Relaxed structures from a DFT study of interstitial S at the Frank partial of interstitial type in Si (Fd-3m)

They can include metastable forms and reference structures, such as a clean host or a free molecule. Learned potentials proposed many of the starting structures, and made any amorphous part.

The defect in the dipole's cell (SSi624), relaxed in r2SCAN:
625
Lattice="20.0514 -20.3168 -0.0005 20.2121 20.3168 -0.0013 0 0 15.3992" pbc="T T T"
Si 25.35 -12.416 0.017
Si 18.652 -9.757 0.018
Si 14.119 -9.159 0.004
Si 20.901 -9.01 0.038
Si 14.137 -6.769 0.043
Si 29.948 -6.772 0.043
Si 29.949 -4.45 0.048
Si 25.554 6.809 0.039
Si 18.796 9.021 0.037
Si 25.574 9.198 0.002
Si 21.042 9.775 0.016
Si 14.335 12.394 0.017
Si 25.361 -10.077 0.053
Si 27.644 -9.563 0.097
Si 27.647 -7.19 0.104
Si 20.93 -6.657 0.077
Si 23.212 -5.968 0.097
Si 16.373 -5.899 0.067
Si 23.26 -3.583 0.138
Si 16.387 -3.52 0.118
Si 11.8 -2.814 0.12
Si 18.665 -2.738 0.128
Si 21.035 2.754 0.127
Si 27.852 2.968 0.065
Si 23.31 3.543 0.116
Si 16.451 3.6 0.138
Si 23.324 5.923 0.065
Si 16.495 5.976 0.097
Si 9.778 6.547 0.129
Si 18.772 6.67 0.077
Si 12.046 7.118 0.113
Si 12.046 9.492 0.09
Si 14.323 10.049 0.055
Si 25.55 -2.863 0.154
Si 18.712 -0.366 0.192
Si 20.986 0.381 0.191
Si 14.167 2.885 0.165
Si 9.758 4.152 0.175
Si 25.529 -0.417 0.276
Si 14.177 0.466 0.278
Si 11.916 -0.3 0.425
Si 27.731 0.542 0.361
Si 8.296 -1.341 1.472
Si 31.456 1.402 1.46
S 29.718 -1.823 1.607
Si 6.009 -1.137 1.596
Si 33.722 1.143 1.585
Si 33.671 -1.122 1.679
Si 5.953 1.123 1.654
Si 3.843 1.952 1.738
Si 37.815 1.979 1.732
Si 22.079 18.35 1.732
Si 19.747 -19.149 1.751
Si 17.558 -15.996 1.838
Si 6.382 -4.762 1.841
Si 8.502 -3.634 1.841
Si 35.796 -1.939 1.753
Si 31.181 3.681 1.838
Si 33.304 4.796 1.839
Si 22.123 16.01 1.835
Si 19.931 19.157 1.751
Si 24.115 -16.067 1.869
Si 19.752 -15.208 1.855
Si 26.439 -13.264 1.943
Si 13.081 -13.196 1.868
Si 19.75 -12.878 1.898
Si 15.266 -12.225 1.889
Si 21.983 -12.156 1.919
Si 15.275 -9.869 1.926
Si 10.809 -9.565 1.892
Si 17.505 -9.017 1.946
Si 10.856 -7.188 1.888
Si 33.316 -4.729 1.896
Si 35.612 -4.245 1.865
Si 6.36 4.729 1.897
Si 28.838 7.234 1.889
Si 22.191 9.038 1.945
Si 28.884 9.609 1.892
Si 24.417 9.901 1.924
Si 17.702 12.154 1.917
Si 24.426 12.256 1.886
Si 19.935 12.886 1.896
Si 26.61 13.231 1.866
Si 13.249 13.255 1.943
Si 19.929 15.216 1.853
Si 28.74 -10.463 2.027
Si 22.002 -9.823 1.96
Si 24.276 -9.211 1.982
Si 31.014 -7.559 2.026
Si 24.296 -6.853 2.016
Si 17.524 -6.656 1.987
Si 26.574 -6.258 2.041
Si 12.979 -6.029 1.971
Si 19.787 -5.881 2.005
Si 12.969 -3.595 2.035
Si 19.82 -3.517 2.048
Si 15.231 -2.739 2.049
Si 19.882 3.531 2.048
Si 26.716 3.654 2.036
Si 19.914 5.895 2.005
Si 26.71 6.083 1.975
Si 13.111 6.19 2.044
Si 22.174 6.676 1.987
Si 15.388 6.82 2.019
Si 8.693 7.477 2.039
Si 15.41 9.184 1.982
Si 17.683 9.818 1.959
Si 10.964 10.393 2.026
Si 26.576 -3.847 2.072
Si 28.912 -3.732 2.052
Si 22.109 -2.784 2.065
Si 22.127 -0.406 2.125
Si 17.572 0.42 2.123
Si 17.595 2.796 2.066
Si 24.465 2.767 2.051
Si 10.792 3.147 2.135
Si 13.072 3.787 2.081
Si 15.307 -0.345 2.176
Si 24.389 0.369 2.178
Si 10.878 0.711 2.425
Si 28.802 -0.08 2.45
Si 8.826 -0.072 3.334
Si 30.906 0.345 3.442
Si 5.03 -1.925 3.543
Si 34.663 1.947 3.548
Si 32.415 -1.52 3.598
Si 2.874 -1.159 3.647
Si 36.813 1.173 3.649
Si 7.153 1.591 3.573
Si 20.759 -18.345 3.68
Si 36.827 -1.141 3.663
Si 2.844 1.153 3.663
Si 18.914 18.355 3.679
Si 20.828 -16.004 3.775
Si 23.045 -15.27 3.797
Si 16.463 -15.225 3.768
Si 23.074 -12.958 3.841
Si 16.431 -12.903 3.81
Si 18.644 -12.099 3.827
Si 11.955 -10.223 3.818
Si 9.707 -6.536 3.803
Si 5.177 -4.213 3.756
Si 9.726 -4.148 3.788
Si 32.22 -3.843 3.807
Si 7.444 3.875 3.819
Si 29.971 4.189 3.804
Si 34.505 4.238 3.755
Si 29.983 6.578 3.805
Si 32.124 7.731 3.798
Si 27.737 10.263 3.818
Si 21.046 12.115 3.824
Si 27.782 12.624 3.796
Si 23.258 12.927 3.807
Si 16.61 12.959 3.838
Si 23.22 15.247 3.765
Si 16.632 15.274 3.794
Si 18.849 16.013 3.772
Si 25.354 -12.408 3.869
Si 25.368 -10.068 3.907
Si 18.65 -9.758 3.868
Si 14.118 -9.16 3.854
Si 20.899 -9.013 3.888
Si 14.137 -6.77 3.892
Si 20.926 -6.661 3.927
Si 23.207 -5.978 3.946
Si 16.373 -5.899 3.916
Si 23.324 5.923 3.917
Si 16.495 5.976 3.947
Si 18.772 6.669 3.927
Si 25.553 6.811 3.896
Si 18.796 9.021 3.887
Si 25.574 9.2 3.854
Si 21.043 9.775 3.867
Si 14.322 10.049 3.905
Si 14.334 12.394 3.867
Si 27.653 -9.549 3.95
Si 27.653 -7.172 3.97
Si 29.94 -6.679 4.002
Si 23.25 -3.598 3.986
Si 16.387 -3.521 3.966
Si 25.54 -2.892 4.022
Si 11.8 -2.814 3.97
Si 18.665 -2.739 3.977
Si 18.712 -0.367 4.041
Si 20.986 0.38 4.042
Si 21.034 2.753 3.977
Si 14.167 2.885 4.015
Si 27.869 2.894 3.997
Si 23.309 3.542 3.97
Si 16.451 3.6 3.988
Si 9.757 4.153 4.025
Si 9.778 6.547 3.98
Si 12.045 7.118 3.967
Si 12.045 9.493 3.951
Si 29.949 -4.322 4.067
Si 25.488 -0.464 4.14
Si 14.177 0.465 4.128
Si 11.915 -0.301 4.275
Si 27.699 0.385 4.388
Si 8.297 -1.34 5.321
Si 6.009 -1.137 5.445
Si 31.47 1.49 5.413
Si 33.703 -1.1 5.494
Si 5.953 1.124 5.503
Si 33.732 1.166 5.479
Si 19.749 -19.146 5.601
Si 35.816 -1.938 5.585
Si 3.844 1.953 5.588
Si 37.817 1.983 5.586
Si 22.078 18.352 5.58
Si 19.93 19.159 5.598
Si 24.116 -16.065 5.719
Si 17.559 -15.992 5.687
Si 19.754 -15.203 5.704
Si 13.092 -13.175 5.722
Si 19.754 -12.872 5.748
Si 15.274 -12.215 5.741
Si 10.809 -9.567 5.743
Si 10.856 -7.189 5.738
Si 6.382 -4.761 5.69
Si 33.314 -4.719 5.732
Si 35.612 -4.241 5.714
Si 8.502 -3.633 5.69
Si 31.203 3.756 5.726
Si 6.361 4.731 5.747
Si 33.331 4.825 5.699
Si 28.836 7.231 5.742
Si 28.884 9.607 5.742
Si 24.426 12.257 5.736
Si 19.934 12.887 5.744
Si 26.61 13.232 5.716
Si 19.928 15.218 5.701
Si 22.122 16.012 5.683
Si 26.441 -13.262 5.794
Si 21.989 -12.147 5.769
Si 15.279 -9.862 5.777
Si 22.011 -9.812 5.81
Si 24.287 -9.19 5.833
Si 17.507 -9.013 5.797
Si 17.524 -6.654 5.838
Si 12.979 -6.031 5.821
Si 26.707 6.081 5.83
Si 22.173 6.676 5.838
Si 22.191 9.038 5.795
Si 15.41 9.185 5.832
Si 17.682 9.819 5.808
Si 24.417 9.902 5.776
Si 17.701 12.155 5.765
Si 13.251 13.263 5.787
Si 28.743 -10.459 5.88
Si 31.019 -7.558 5.909
Si 24.311 -6.825 5.869
Si 26.592 -6.214 5.893
Si 19.786 -5.882 5.856
Si 26.624 -3.803 5.937
Si 12.969 -3.596 5.885
Si 19.818 -3.519 5.898
Si 22.105 -2.788 5.916
Si 15.231 -2.741 5.899
Si 17.596 2.795 5.916
Si 24.459 2.757 5.903
Si 19.882 3.53 5.898
Si 26.705 3.653 5.906
Si 13.072 3.786 5.931
Si 19.914 5.894 5.855
Si 13.111 6.19 5.896
Si 15.388 6.821 5.869
Si 8.694 7.481 5.89
Si 10.966 10.395 5.889
Si 28.899 -3.169 5.964
Si 22.115 -0.41 5.981
Si 15.307 -0.347 6.025
Si 17.572 0.419 5.973
Si 24.373 0.355 6.04
Si 10.792 3.147 5.984
Si 28.84 -0.709 6.274
Si 10.878 0.711 6.275
Si 8.826 -0.073 7.184
Si 30.873 0.122 7.184
Si 5.03 -1.924 7.392
Si 32.53 -1.566 7.43
Si 7.154 1.592 7.422
Si 34.691 1.956 7.421
Si 20.761 -18.343 7.53
Si 2.875 -1.158 7.495
Si 36.829 -1.142 7.509
Si 2.845 1.154 7.513
Si 36.833 1.173 7.511
Si 18.917 18.355 7.526
Si 20.831 -16.001 7.625
Si 23.048 -15.265 7.646
Si 16.474 -15.22 7.622
Si 5.176 -4.212 7.605
Si 9.726 -4.147 7.638
Si 34.519 4.244 7.615
Si 27.782 12.625 7.645
Si 23.219 15.25 7.613
Si 16.634 15.275 7.642
Si 18.851 16.013 7.621
Si 23.079 -12.952 7.691
Si 16.435 -12.899 7.662
Si 25.359 -12.398 7.719
Si 18.648 -12.096 7.678
Si 11.955 -10.222 7.671
Si 18.653 -9.756 7.719
Si 14.118 -9.16 7.705
Si 20.901 -9.01 7.738
Si 14.136 -6.77 7.743
Si 9.707 -6.535 7.653
Si 32.244 -3.858 7.661
Si 7.445 3.875 7.669
Si 29.956 4.207 7.662
Si 29.979 6.589 7.666
Si 25.552 6.811 7.749
Si 32.123 7.733 7.651
Si 18.796 9.02 7.734
Si 25.573 9.2 7.705
Si 21.042 9.776 7.714
Si 27.736 10.263 7.668
Si 21.047 12.116 7.672
Si 14.335 12.4 7.713
Si 23.256 12.931 7.654
Si 16.613 12.96 7.687
Si 25.375 -10.055 7.756
Si 27.661 -9.529 7.799
Si 27.659 -7.146 7.816
Si 20.927 -6.659 7.778
Si 29.923 -6.568 7.819
Si 23.206 -5.972 7.797
Si 16.372 -5.899 7.767
Si 23.247 -3.595 7.839
Si 16.385 -3.521 7.817
Si 11.8 -2.815 7.819
Si 18.663 -2.74 7.827
Si 21.032 2.751 7.829
Si 27.896 2.842 7.818
Si 23.308 3.537 7.821
Si 16.451 3.598 7.837
Si 23.323 5.92 7.767
Si 16.495 5.974 7.796
Si 9.779 6.548 7.83
Si 18.771 6.669 7.775
Si 12.046 7.118 7.82
Si 12.047 9.494 7.806
Si 14.323 10.053 7.753
Si 29.937 -4.162 7.865
Si 25.532 -2.886 7.869
Si 18.708 -0.368 7.893
Si 20.98 0.378 7.897
Si 14.167 2.88 7.862
Si 9.757 4.153 7.875
Si 25.525 -0.462 7.98
Si 14.177 0.462 7.977
Si 11.915 -0.302 8.124
Si 27.789 0.303 8.129
Si 8.294 -1.34 9.171
Si 31.389 1.366 9.186
Si 6.006 -1.137 9.296
Si 33.68 1.157 9.303
Si 35.839 -1.942 9.44
Si 33.731 -1.106 9.362
Si 5.954 1.124 9.352
Si 3.846 1.954 9.437
Si 37.83 1.983 9.443
Si 22.081 18.351 9.429
Si 19.934 19.158 9.446
Si 19.759 -19.147 9.455
Si 17.566 -15.992 9.539
Si 6.381 -4.76 9.539
Si 8.502 -3.633 9.54
Si 31.189 3.665 9.549
Si 33.309 4.793 9.546
Si 22.124 16.011 9.533
Si 24.117 -16.064 9.569
Si 19.759 -15.202 9.556
Si 26.443 -13.258 9.642
Si 13.082 -13.199 9.571
Si 19.757 -12.871 9.598
Si 15.266 -12.227 9.59
Si 21.991 -12.145 9.619
Si 15.275 -9.87 9.627
Si 10.808 -9.564 9.594
Si 17.504 -9.017 9.647
Si 10.856 -7.188 9.588
Si 33.323 -4.728 9.59
Si 35.619 -4.243 9.565
Si 6.362 4.734 9.597
Si 28.831 7.239 9.595
Si 22.189 9.04 9.643
Si 28.882 9.613 9.594
Si 24.411 9.911 9.62
Si 17.706 12.153 9.613
Si 24.423 12.264 9.583
Si 19.937 12.886 9.593
Si 26.609 13.234 9.564
Si 13.252 13.26 9.637
Si 19.93 15.217 9.55
Si 28.743 -10.451 9.726
Si 22.014 -9.81 9.66
Si 24.29 -9.185 9.683
Si 31.004 -7.503 9.727
Si 24.313 -6.821 9.719
Si 17.523 -6.656 9.688
Si 26.593 -6.203 9.743
Si 12.979 -6.029 9.671
Si 19.785 -5.882 9.706
Si 12.969 -3.595 9.735
Si 19.817 -3.519 9.748
Si 15.231 -2.74 9.749
Si 24.469 2.754 9.749
Si 19.877 3.531 9.747
Si 26.728 3.621 9.735
Si 19.911 5.895 9.704
Si 26.714 6.064 9.67
Si 13.115 6.178 9.739
Si 22.17 6.677 9.684
Si 15.389 6.819 9.716
Si 8.696 7.486 9.738
Si 15.413 9.184 9.678
Si 17.685 9.817 9.656
Si 10.959 10.43 9.721
Si 26.629 -3.792 9.782
Si 28.907 -3.148 9.834
Si 22.104 -2.787 9.767
Si 22.129 -0.409 9.824
Si 17.569 0.419 9.824
Si 17.593 2.795 9.765
Si 10.792 3.144 9.833
Si 13.074 3.778 9.778
Si 15.305 -0.347 9.877
Si 24.397 0.356 9.879
Si 28.818 -0.702 10.143
Si 10.878 0.709 10.124
Si 8.825 -0.074 11.034
Si 30.868 0.094 11.049
Si 5.027 -1.925 11.244
Si 32.533 -1.581 11.282
Si 2.87 -1.16 11.348
Si 36.81 1.171 11.348
Si 7.153 1.59 11.272
Si 34.656 1.942 11.251
Si 20.771 -18.344 11.381
Si 36.842 -1.143 11.363
Si 2.852 1.152 11.363
Si 18.926 18.354 11.377
Si 20.832 -16.002 11.476
Si 23.048 -15.265 11.497
Si 16.469 -15.226 11.469
Si 23.079 -12.952 11.54
Si 16.432 -12.904 11.51
Si 18.645 -12.099 11.526
Si 11.955 -10.224 11.518
Si 9.706 -6.533 11.503
Si 5.177 -4.213 11.456
Si 9.726 -4.146 11.488
Si 32.245 -3.87 11.517
Si 7.444 3.874 11.517
Si 29.963 4.186 11.492
Si 34.513 4.233 11.459
Si 29.985 6.575 11.503
Si 32.123 7.73 11.497
Si 25.57 9.208 11.543
Si 27.733 10.271 11.516
Si 21.046 12.116 11.524
Si 27.78 12.63 11.495
Si 23.257 12.929 11.507
Si 16.617 12.956 11.534
Si 23.219 15.248 11.465
Si 16.639 15.27 11.491
Si 18.854 16.012 11.471
Si 25.359 -12.399 11.568
Si 25.375 -10.056 11.605
Si 18.651 -9.758 11.568
Si 27.66 -9.531 11.648
Si 14.118 -9.161 11.554
Si 20.9 -9.011 11.587
Si 14.136 -6.77 11.593
Si 20.927 -6.66 11.627
Si 23.206 -5.972 11.647
Si 16.372 -5.9 11.617
Si 23.321 5.924 11.611
Si 16.495 5.976 11.646
Si 18.772 6.67 11.626
Si 25.546 6.823 11.576
Si 18.796 9.021 11.586
Si 12.051 9.478 11.622
Si 21.042 9.776 11.566
Si 14.325 10.046 11.599
Si 14.342 12.391 11.558
Si 27.659 -7.148 11.662
Si 29.924 -6.572 11.666
Si 29.935 -4.164 11.728
Si 23.248 -3.594 11.688
Si 16.386 -3.521 11.668
Si 25.533 -2.883 11.716
Si 11.8 -2.814 11.67
Si 18.664 -2.739 11.678
Si 18.712 -0.367 11.74
Si 20.986 0.38 11.739
Si 21.031 2.753 11.674
Si 27.892 2.843 11.672
Si 14.167 2.882 11.715
Si 23.305 3.542 11.66
Si 16.451 3.6 11.688
Si 9.757 4.151 11.723
Si 9.778 6.546 11.676
Si 12.048 7.107 11.653
Si 25.526 -0.457 11.833
Si 14.176 0.464 11.829
Si 11.915 -0.301 11.975
Si 27.786 0.31 12.006
Si 8.296 -1.34 13.021
Si 31.392 1.379 13.031
Si 6.008 -1.137 13.146
Si 33.734 -1.122 13.214
Si 5.955 1.123 13.204
Si 33.679 1.144 13.151
Si 19.754 -19.149 13.296
Si 35.843 -1.949 13.287
Si 3.846 1.951 13.289
Si 37.824 1.98 13.278
Si 22.075 18.351 13.285
Si 19.926 19.157 13.305
Si 24.115 -16.067 13.418
Si 17.56 -15.996 13.388
Si 19.754 -15.205 13.405
Si 13.083 -13.198 13.418
Si 19.753 -12.874 13.447
Si 15.266 -12.226 13.438
Si 10.809 -9.563 13.441
Si 10.856 -7.187 13.437
Si 6.381 -4.761 13.391
Si 33.328 -4.742 13.441
Si 35.622 -4.251 13.414
Si 8.502 -3.633 13.39
Si 31.194 3.675 13.389
Si 6.36 4.728 13.446
Si 33.312 4.795 13.391
Si 28.835 7.24 13.431
Si 28.883 9.613 13.437
Si 24.426 12.257 13.435
Si 19.935 12.886 13.445
Si 26.609 13.233 13.416
Si 19.93 15.217 13.402
Si 22.123 16.011 13.385
Si 26.439 -13.266 13.49
Si 21.988 -12.149 13.468
Si 15.275 -9.87 13.475
Si 22.01 -9.813 13.509
Si 24.285 -9.191 13.532
Si 17.504 -9.017 13.496
Si 31.031 -7.601 13.515
Si 17.523 -6.656 13.538
Si 12.979 -6.029 13.521
Si 26.694 3.687 13.54
Si 26.7 6.102 13.498
Si 22.173 6.677 13.535
Si 22.191 9.038 13.494
Si 15.41 9.185 13.53
Si 17.683 9.818 13.507
Si 24.417 9.901 13.472
Si 10.97 10.364 13.542
Si 17.702 12.154 13.465
Si 13.26 13.244 13.481
Si 28.74 -10.466 13.572
Si 24.31 -6.827 13.567
Si 26.591 -6.216 13.592
Si 19.786 -5.881 13.556
Si 26.625 -3.804 13.625
Si 12.969 -3.595 13.585
Si 19.819 -3.518 13.598
Si 22.107 -2.785 13.616
Si 15.231 -2.74 13.599
Si 17.596 2.796 13.615
Si 24.458 2.768 13.591
Si 19.882 3.531 13.597
Si 13.072 3.786 13.629
Si 19.914 5.895 13.555
Si 13.112 6.189 13.59
Si 15.388 6.821 13.568
Si 8.692 7.476 13.586
Si 28.9 -3.176 13.706
Si 22.125 -0.406 13.672
Si 15.307 -0.346 13.726
Si 17.573 0.42 13.673
Si 24.387 0.366 13.72
Si 10.792 3.146 13.683
Si 28.821 -0.688 14.04
Si 10.878 0.711 13.974
Si 8.826 -0.073 14.884
Si 30.885 0.098 14.882
Si 5.029 -1.925 15.093
Si 32.513 -1.602 15.118
Si 7.155 1.591 15.124
Si 34.678 1.944 15.082
Si 20.758 -18.347 15.229
Si 2.874 -1.159 15.197
Si 36.816 -1.146 15.225
Si 2.844 1.153 15.213
Si 36.824 1.168 15.19
Si 18.907 18.355 15.236
Si 20.826 -16.006 15.325
Si 23.043 -15.273 15.346
Si 16.464 -15.226 15.319
Si 5.176 -4.213 15.306
Si 9.726 -4.147 15.338
Si 29.967 4.214 15.33
Si 34.509 4.232 15.307
Si 29.984 6.592 15.348
Si 32.124 7.736 15.345
Si 27.782 12.625 15.345
Si 23.22 15.247 15.315
Si 16.637 15.272 15.345
Si 18.852 16.012 15.323
Si 23.071 -12.962 15.39
Si 16.431 -12.904 15.359
Si 18.644 -12.099 15.376
Si 11.956 -10.22 15.367
Si 9.707 -6.535 15.352
Si 32.225 -3.903 15.358
Si 7.444 3.874 15.368
Si 27.737 10.262 15.366
Si 21.046 12.115 15.374
Si 23.258 12.927 15.357
Si 16.612 12.957 15.388
